Relaxed point defects in Co7Ni (Fm-3m)

Each is one defect in a periodic cell, named by the atoms that it adds and removes. Nearby atoms may have rearranged, and its site needn't be the most stable one. Unless it was free, the lattice is the bulk crystal's, which may come from another functional.

Ag in place of one Co atom (AgCo55Ni8, net moment 105.5 μB), relaxed in r2SCAN:
64
Lattice="7.0092 0 -7.0092 -7.0092 -7.0092 0 0 7.0092 -7.0092" pbc="T T T"
Co 3.509 1.758 -12.26
Co 1.758 3.509 -12.26
Co 5.251 3.501 -12.26
Co 3.501 5.251 -12.26
Ni 0 0 -10.52
Co 1.758 1.758 -10.51
Co 5.251 1.758 -10.518
Ni 3.505 3.505 -10.514
Co 1.758 5.251 -10.518
Co 5.251 5.251 -10.51
Co 0 -1.753 -8.762
Co -1.753 0 -8.762
Co 1.753 0 -8.762
Co 0 1.753 -8.762
Co 3.501 1.758 -8.767
Co 1.758 3.501 -8.767
Co 5.251 3.509 -8.767
Co 3.509 5.251 -8.767
Ni 0 -3.511 -7.009
Co -1.753 -1.753 -7.009
Co 1.753 -1.753 -7.009
Ni -3.511 0 -7.009
Co 0 0 -7.009
Ni 3.511 0 -7.009
Co -1.753 1.753 -7.009
Co 1.753 1.753 -7.009
Co 5.205 1.804 -7.009
Ni 0 3.511 -7.009
Co 3.505 3.505 -7.009
Co 1.804 5.205 -7.009
Co -3.509 -5.251 -5.251
Co -5.251 -3.509 -5.251
Co -1.758 -3.501 -5.251
Co -3.501 -1.758 -5.251
Co 0 -1.753 -5.257
Co -1.753 0 -5.257
Co 1.753 0 -5.257
Co 0 1.753 -5.257
Co 0 -5.205 -5.205
Co -5.205 0 -5.205
Co 5.205 0 -5.205
Co 0 5.205 -5.205
Co -5.251 -5.251 -3.509
Co -1.758 -5.251 -3.501
Ni -3.505 -3.505 -3.505
Co 0 -3.505 -3.505
Co -5.251 -1.758 -3.501
Co -1.758 -1.758 -3.509
Co -3.505 0 -3.505
Ni 0 0 -3.498
Co 3.505 0 -3.505
Co 0 3.505 -3.505
Co -3.501 -5.251 -1.758
Co -5.251 -3.501 -1.758
Co -1.758 -3.509 -1.758
Co -3.509 -1.758 -1.758
Co 0 -1.804 -1.804
Co -1.804 0 -1.804
Co 1.804 0 -1.804
Co 0 1.804 -1.804
Co -5.205 -5.205 0
Co -3.505 -3.505 0
Co -1.804 -1.804 0
Ag 0 0 0

Ag in place of one Ni atom (AgCo56Ni7, net moment 106.6 μB), relaxed in r2SCAN:
64
Lattice="7.0092 0 -7.0092 -7.0092 -7.0092 0 0 7.0092 -7.0092" pbc="T T T"
Co 3.505 3.505 -14.01
Co 1.751 -1.751 -10.514
Co -1.7 -1.7 -10.514
Ni 0 0 -10.514
Co 3.505 0.009 -10.514
Co 1.7 1.7 -10.514
Co -1.751 1.751 -10.514
Co 0.009 3.505 -10.514
Ag 3.505 3.505 -10.514
Co 7.001 3.505 -10.514
Co 3.505 7.001 -10.514
Co 1.751 -3.505 -8.76
Co 3.505 -1.751 -8.76
Co 0.004 -1.746 -8.755
Co -1.746 0.004 -8.755
Co 1.746 -0.004 -8.755
Co -0.004 1.746 -8.755
Co -3.505 1.751 -8.76
Co -1.751 3.505 -8.76
Co -1.7 -3.505 -8.709
Co -3.505 -1.7 -8.709
Co 3.505 1.7 -8.709
Co 1.7 3.505 -8.709
Co -1.746 -5.263 -7.006
Ni 0 -3.505 -7.009
Co -5.263 -1.746 -7.006
Co -1.746 -1.746 -7.006
Co 1.746 -1.746 -7.013
Ni -3.505 0 -7.009
Co 0 0 -7.009
Ni 3.505 0 -7.009
Co -1.746 1.746 -7.013
Co 1.746 1.746 -7.006
Ni 0 3.505 -7.009
Co 3.505 3.505 -7.018
Co -1.746 -7.006 -5.263
Co -0.004 -5.263 -5.263
Co -1.751 -3.505 -5.258
Co 1.7 -3.505 -5.309
Co -3.505 -1.751 -5.258
Co -7.006 -1.746 -5.263
Co -0.004 -1.746 -5.263
Co 3.505 -1.7 -5.309
Co -5.263 -0.004 -5.263
Co -1.746 -0.004 -5.263
Co 1.746 0.004 -5.263
Co -3.505 1.7 -5.309
Co 0.004 1.746 -5.263
Co 3.505 1.751 -5.258
Co -1.7 3.505 -5.309
Co 1.751 3.505 -5.258
Ni -3.505 -3.505 -3.505
Co -1.751 -1.751 -3.505
Co 1.7 -1.7 -3.505
Ni 0 0 -3.505
Co -1.7 1.7 -3.505
Co 1.751 1.751 -3.505
Co -5.263 -7.006 -1.746
Co -7.006 -5.263 -1.746
Co -0.004 -1.746 -1.746
Co -1.746 -0.004 -1.746
Co -5.263 -5.263 -0.004
Co -1.746 -1.746 -0.004
Co 0 0 0
